Relaxed structures from a DFT study of the Σ33 (225)[1-10] symmetric tilt grain boundary in rock-salt MgO

They can include metastable forms and reference structures, such as a clean host or a free molecule. Learned potentials proposed many of the starting structures, and made any amorphous part.

One form of the boundary (83 Mg and 83 O atoms), relaxed in r2SCAN:
166
Lattice="2.9725 0 0 0 17.0758 0 -1.4863 -4.9425 32.5364" pbc="T T T"
Mg 1.486 0 0
O 0 8.538 0
Mg 0 4.901 0.374
O 1.486 13.456 0.394
O 0 1.287 0.709
Mg 1.486 9.833 0.711
O 1.486 6.215 1.093
Mg 0 14.769 1.11
Mg 1.486 2.571 1.456
O 0 11.121 1.457
Mg 0 7.48 1.846
O 1.486 16.033 1.865
O 0 3.877 2.154
Mg 1.486 12.428 2.17
Mg 0 0.273 2.614
O 1.486 8.799 2.594
Mg 1.486 5.153 2.931
O 0 13.708 2.964
Mg 0 10.077 3.24
O 1.486 1.538 3.263
O 0 6.476 3.654
Mg 1.486 15.041 3.686
Mg 0 2.81 3.997
O 1.486 11.358 3.984
Mg 1.486 7.701 4.429
O 0 16.265 4.464
O 1.486 4.135 4.676
Mg 0 12.667 4.7
O 0 9.018 5.279
Mg 1.486 0.519 5.36
Mg 0 5.358 5.534
O 1.486 13.903 5.587
Mg 1.486 10.322 5.735
O 0 1.812 5.803
O 1.486 6.724 6.197
Mg 0 15.332 6.254
Mg 1.486 3.087 6.459
O 0 11.533 6.472
O 1.486 -0.781 7.107
O 0 4.22 7.141
Mg 0 7.623 7.069
Mg 1.486 12.643 7.13
O 1.486 12.747 8.949
Mg 1.486 -0.915 9.024
Mg 0 4.101 8.96
O 0 7.747 8.987
O 1.486 2.992 9.615
Mg 0 11.617 9.626
Mg 1.486 6.784 9.839
O 0 15.253 9.889
Mg 0 1.776 10.349
O 1.486 10.339 10.282
O 0 5.358 10.509
Mg 1.486 13.889 10.553
Mg 0 9.049 10.726
O 1.486 0.472 10.797
Mg 1.486 4.117 11.393
O 0 12.662 11.412
O 1.486 7.715 11.631
Mg 0 -0.847 11.658
O 0 2.813 12.102
Mg 1.486 11.342 12.085
Mg 0 6.488 12.404
O 1.486 15.004 12.43
Mg 1.486 1.528 12.846
O 0 10.063 12.818
O 1.486 5.16 13.136
Mg 0 13.685 13.158
O 0 0.253 13.478
Mg 1.486 8.802 13.461
Mg 0 3.871 13.927
O 1.486 12.402 13.932
Mg 1.486 -1.068 14.244
O 0 7.478 14.232
O 1.486 2.578 14.628
Mg 0 11.107 14.618
Mg 1.486 6.207 14.981
O 0 14.739 14.99
Mg 0 1.277 15.372
O 1.486 9.807 15.362
O 0 4.907 15.72
Mg 1.486 13.439 15.724
O 1.486 -0.007 16.055
Mg 0 8.529 16.054
Mg 1.486 3.604 16.483
O 0 12.141 16.481
Mg 0 -1.305 16.813
O 1.486 7.226 16.817
O 0 2.326 17.174
Mg 1.486 10.856 17.164
O 1.486 -2.605 17.546
Mg 0 5.926 17.555
Mg 1.486 1.026 17.918
O 0 9.555 17.908
O 1.486 4.656 18.304
Mg 0 13.201 18.293
O 0 -0.269 18.604
Mg 1.486 8.262 18.61
Mg 0 3.332 19.075
O 1.486 11.88 19.058
Mg 1.486 -1.552 19.378
O 0 6.974 19.4
O 1.486 2.071 19.718
Mg 0 10.606 19.691
O 0 -2.87 20.106
Mg 1.486 5.645 20.132
O 1.486 9.32 20.434
Mg 0 0.791 20.452
O 0 4.418 20.905
Mg 1.486 12.98 20.878
O 1.486 -0.528 21.125
Mg 0 8.017 21.144
O 0 11.661 21.739
Mg 1.486 3.084 21.81
Mg 0 -1.756 21.984
O 1.486 6.775 22.027
Mg 1.486 10.357 22.187
O 0 1.795 22.255
O 1.486 -3.119 22.647
Mg 0 5.349 22.697
Mg 1.486 0.516 22.911
O 0 9.141 22.921
O 1.486 4.386 23.55
Mg 0 13.048 23.512
O 0 -0.614 23.587
Mg 1.486 8.033 23.576
Mg 0 -0.51 25.406
O 1.486 7.913 25.395
O 0 12.915 25.429
Mg 1.486 4.51 25.467
O 1.486 0.6 26.064
Mg 0 9.046 26.077
Mg 1.486 -3.199 26.283
O 0 5.409 26.339
O 1.486 10.321 26.733
Mg 0 1.811 26.801
O 0 -1.77 26.949
Mg 1.486 6.775 27.002
Mg 0 11.614 27.177
O 1.486 3.115 27.257
Mg 1.486 -0.533 27.836
O 0 7.998 27.86
O 1.486 -4.132 28.073
Mg 0 4.432 28.107
Mg 1.486 9.324 28.539
O 0 0.775 28.552
Mg 0 -2.908 28.85
O 1.486 5.657 28.882
Mg 1.486 2.056 29.296
O 0 10.595 29.274
O 1.486 -1.575 29.572
Mg 0 6.98 29.606
O 0 3.334 29.942
Mg 1.486 11.86 29.922
Mg 0 -0.295 30.366
O 1.486 8.256 30.382
O 0 -3.899 30.671
Mg 1.486 4.654 30.69
O 1.486 1.012 31.079
Mg 0 9.563 31.08
Mg 1.486 -2.635 31.426
O 0 5.918 31.443
Mg 0 2.3 31.825
O 1.486 10.846 31.827
O 0 -1.323 32.142
Mg 1.486 7.232 32.163

One form of the boundary (87 Mg and 87 O atoms), relaxed in r2SCAN:
174
Lattice="2.9725 0 0 0 17.0758 0 -1.4863 -7.5026 33.8178" pbc="T T T"
Mg 1.486 0 0
O 0 8.538 0
Mg 0 4.916 0.375
O 1.486 13.462 0.392
O 0 1.286 0.711
Mg 1.486 9.829 0.713
O 1.486 6.21 1.098
Mg 0 14.758 1.113
Mg 1.486 2.582 1.444
O 0 11.126 1.446
Mg 0 7.49 1.854
O 1.486 16.038 1.868
O 0 3.873 2.163
Mg 1.486 12.414 2.175
Mg 0 0.272 2.595
O 1.486 8.799 2.583
Mg 1.486 5.182 2.942
O 0 13.723 2.97
Mg 0 10.074 3.249
O 1.486 1.536 3.267
O 0 6.468 3.652
Mg 1.486 15.019 3.677
Mg 0 2.828 3.962
O 1.486 11.37 3.952
O 0 -0.794 4.474
Mg 1.486 7.719 4.457
O 1.486 4.132 4.699
Mg 0 12.647 4.725
O 0 9.024 5.249
Mg 1.486 0.52 5.299
Mg 0 5.407 5.57
O 1.486 13.933 5.604
Mg 1.486 10.349 5.727
O 0 1.817 5.785
O 1.486 6.703 6.184
Mg 0 15.285 6.208
Mg 1.486 3.063 6.375
O 0 11.536 6.406
O 1.486 -0.81 7.228
Mg 0 7.646 7.189
O 0 4.234 7.289
Mg 1.486 12.703 7.27
Mg 1.486 4.164 8.725
O 0 12.776 8.705
Mg 0 -0.89 8.804
O 1.486 7.724 8.766
O 0 3 9.592
Mg 1.486 11.604 9.618
O 1.486 -1.83 9.81
Mg 0 6.748 9.787
O 0 10.356 10.205
Mg 1.486 1.812 10.272
O 1.486 5.395 10.395
Mg 0 13.948 10.424
Mg 1.486 9.062 10.697
O 0 0.49 10.751
Mg 0 4.11 11.273
O 1.486 12.673 11.292
Mg 1.486 -0.818 11.54
O 0 7.742 11.522
O 1.486 2.835 12.048
Mg 0 11.37 12.029
O 0 -2.066 12.342
Mg 1.486 6.482 12.318
Mg 0 1.534 12.746
O 1.486 10.073 12.718
O 0 5.183 13.034
Mg 1.486 13.722 13.054
O 1.486 0.264 13.412
Mg 0 8.814 13.395
Mg 1.486 3.875 13.824
O 0 12.414 13.823
Mg 0 -1.05 14.145
O 1.486 7.496 14.128
Mg 1.486 11.127 14.545
O 0 2.59 14.559
O 1.486 -2.324 14.898
Mg 0 6.22 14.883
Mg 1.486 1.284 15.281
O 0 9.822 15.268
O 1.486 4.919 15.621
Mg 0 13.454 15.626
O 0 0.006 15.989
Mg 1.486 8.547 15.978
Mg 0 3.617 16.374
O 1.486 12.157 16.369
Mg 1.486 -1.298 16.718
O 0 7.241 16.705
O 1.486 2.332 17.112
Mg 0 10.872 17.1
O 0 -2.583 17.449
Mg 1.486 5.956 17.443
Mg 0 1.026 17.84
O 1.486 9.567 17.829
Mg 1.486 -3.88 18.192
O 0 4.654 18.197
O 1.486 -0.249 18.55
Mg 0 8.289 18.537
Mg 1.486 3.353 18.935
O 0 11.897 18.92
Mg 0 -1.553 19.273
O 1.486 6.983 19.259
O 0 2.077 19.69
Mg 1.486 10.623 19.673
O 1.486 -2.841 19.994
Mg 0 5.699 19.993
Mg 1.486 0.759 20.423
O 0 9.309 20.406
Mg 0 -4.149 20.764
O 1.486 4.39 20.784
O 0 -0.5 21.1
Mg 1.486 8.039 21.071
Mg 0 3.092 21.499
O 1.486 11.639 21.476
Mg 1.486 -1.797 21.789
O 0 6.739 21.77
O 1.486 1.831 22.296
Mg 0 10.391 22.278
O 0 -3.1 22.526
Mg 1.486 5.463 22.545
Mg 0 0.511 23.121
O 1.486 9.083 23.067
Mg 1.486 -4.375 23.393
O 0 4.178 23.422
Mg 0 7.761 23.546
O 1.486 -0.783 23.613
Mg 1.486 2.825 24.031
O 0 11.403 24.007
Mg 0 -2.031 24.2
O 1.486 6.573 24.226
Mg 1.486 10.463 25.014
O 1.486 -3.203 25.113
O 0 1.849 25.052
Mg 0 5.409 25.093
Mg 0 -3.13 26.547
O 1.486 5.339 26.529
Mg 1.486 1.927 26.629
O 0 10.383 26.59
O 1.486 -1.963 27.412
Mg 0 6.51 27.443
Mg 1.486 -5.712 27.609
O 0 2.87 27.634
O 1.486 7.756 28.033
Mg 0 -0.776 28.091
O 0 -4.36 28.213
Mg 1.486 4.166 28.247
Mg 0 9.053 28.519
O 1.486 0.55 28.569
Mg 1.486 -3.074 29.093
O 0 5.441 29.119
O 1.486 10.368 29.344
Mg 0 1.854 29.361
O 0 -1.797 29.866
Mg 1.486 6.746 29.856
Mg 0 -5.446 30.141
O 1.486 3.105 30.166
Mg 1.486 -0.501 30.568
O 0 8.038 30.551
O 1.486 -4.149 30.848
Mg 0 4.391 30.876
O 0 0.775 31.235
Mg 1.486 9.301 31.223
Mg 0 -2.841 31.643
O 1.486 5.7 31.655
O 0 -6.465 31.95
Mg 1.486 2.083 31.964
O 1.486 -1.552 32.372
Mg 0 6.991 32.373
Mg 1.486 -5.184 32.705
O 0 3.363 32.72
Mg 0 -0.256 33.105
O 1.486 8.287 33.107
O 0 -3.889 33.425
Mg 1.486 4.658 33.442

One form of the boundary (81 Mg and 81 O atoms), relaxed in r2SCAN:
162
Lattice="2.9725 0 0 0 17.0758 0 -1.4863 -4.7543 31.9107" pbc="T T T"
Mg 0 0 0
O 1.486 8.538 0
O 0 13.46 0.346
Mg 1.486 4.904 0.406
O 1.486 1.289 0.749
Mg 0 9.835 0.698
O 0 6.209 1.113
Mg 1.486 14.761 1.064
O 1.486 11.123 1.417
Mg 0 2.581 1.526
O 0 16.037 1.832
Mg 1.486 7.487 1.851
Mg 0 12.418 2.134
O 1.486 3.876 2.22
Mg 1.486 0.282 2.593
O 0 8.797 2.585
Mg 0 5.151 2.945
O 1.486 13.711 2.918
Mg 1.486 10.086 3.218
O 0 1.535 3.335
O 1.486 6.477 3.643
Mg 0 15.015 3.626
O 0 11.358 3.916
Mg 1.486 2.839 4.174
Mg 0 7.718 4.446
O 1.486 16.273 4.404
Mg 1.486 12.654 4.674
O 0 4.163 4.793
Mg 0 0.506 5.213
O 1.486 8.985 5.282
Mg 1.486 5.419 5.422
O 0 13.956 5.537
Mg 0 10.356 5.717
O 1.486 1.751 5.889
O 0 6.614 6.174
Mg 1.486 15.317 6.154
O 1.486 11.547 6.339
O 0 -0.712 7.103
Mg 1.486 7.709 7.121
Mg 0 2.356 7.162
Mg 0 12.752 7.186
O 1.486 2.475 8.58
O 0 7.821 8.626
O 1.486 12.847 8.575
Mg 1.486 -0.761 8.708
Mg 0 11.659 9.494
Mg 1.486 6.744 9.635
O 0 15.309 9.642
Mg 0 1.838 9.856
O 1.486 10.421 10.044
O 0 5.504 10.31
Mg 1.486 14.019 10.268
O 1.486 0.55 10.526
Mg 0 9.096 10.492
Mg 1.486 4.284 10.97
O 0 12.74 11.139
O 1.486 7.831 11.348
Mg 0 -0.747 11.354
O 0 2.928 11.577
Mg 1.486 11.429 11.876
Mg 0 6.563 12.125
O 1.486 15.079 12.15
Mg 1.486 1.613 12.398
O 0 10.154 12.567
O 1.486 5.247 12.831
Mg 0 13.79 12.879
O 0 0.361 13.137
Mg 1.486 8.885 13.208
Mg 0 3.971 13.545
O 1.486 12.487 13.66
Mg 1.486 -0.963 13.918
O 0 7.573 13.946
O 1.486 2.678 14.215
Mg 0 11.196 14.38
Mg 1.486 6.294 14.676
O 0 14.832 14.686
Mg 0 1.378 14.976
O 1.486 9.896 15.115
O 0 4.999 15.39
Mg 1.486 13.532 15.435
O 1.486 0.096 15.707
Mg 0 8.616 15.797
Mg 1.486 3.705 16.114
O 0 12.226 16.204
Mg 0 -1.21 16.476
O 1.486 7.323 16.521
O 0 2.426 16.796
Mg 1.486 10.944 16.934
O 1.486 -2.511 17.225
Mg 0 6.028 17.235
Mg 1.486 1.126 17.531
O 0 9.643 17.696
O 1.486 4.749 17.965
Mg 0 13.284 17.993
O 0 -0.165 18.251
Mg 1.486 8.35 18.365
Mg 0 3.436 18.703
O 1.486 11.961 18.773
Mg 1.486 -1.469 19.031
O 0 7.074 19.08
O 1.486 2.168 19.343
Mg 0 10.709 19.513
O 0 -2.757 19.761
Mg 1.486 5.758 19.786
Mg 0 0.893 20.035
O 1.486 9.393 20.334
O 0 4.491 20.562
Mg 1.486 13.068 20.557
O 1.486 -0.419 20.772
Mg 0 8.038 20.94
Mg 1.486 3.226 21.419
O 0 11.771 21.385
Mg 0 -1.697 21.643
O 1.486 6.817 21.601
O 0 1.901 21.867
Mg 1.486 10.483 22.055
O 1.486 -2.988 22.269
Mg 0 5.578 22.276
Mg 1.486 0.662 22.417
Mg 0 13.083 23.203
O 0 -0.526 23.336
O 1.486 4.5 23.285
O 0 9.847 23.331
Mg 1.486 -0.43 24.725
Mg 1.486 9.966 24.748
Mg 0 4.612 24.79
O 1.486 13.033 24.807
O 0 0.775 25.572
O 1.486 5.708 25.737
Mg 0 -2.996 25.757
O 0 10.57 26.022
Mg 1.486 1.965 26.194
O 1.486 -1.635 26.374
Mg 0 6.903 26.489
O 0 3.337 26.628
Mg 1.486 11.816 26.698
O 1.486 8.158 27.118
Mg 0 -0.333 27.236
O 0 -3.951 27.507
Mg 1.486 4.604 27.464
Mg 0 9.483 27.737
O 1.486 0.964 27.995
Mg 1.486 -2.693 28.285
O 0 5.845 28.268
O 1.486 10.786 28.575
Mg 0 2.236 28.692
O 0 -1.39 28.993
Mg 1.486 7.17 28.966
O 1.486 3.524 29.326
Mg 0 12.04 29.317
O 0 8.445 29.69
Mg 1.486 -0.097 29.777
O 1.486 -3.716 30.079
Mg 0 4.835 30.059
Mg 1.486 9.741 30.385
O 0 1.199 30.493
Mg 0 -2.439 30.847
O 1.486 6.112 30.798
Mg 1.486 2.487 31.213
O 0 11.032 31.162
Mg 0 7.418 31.505
O 1.486 -1.138 31.565
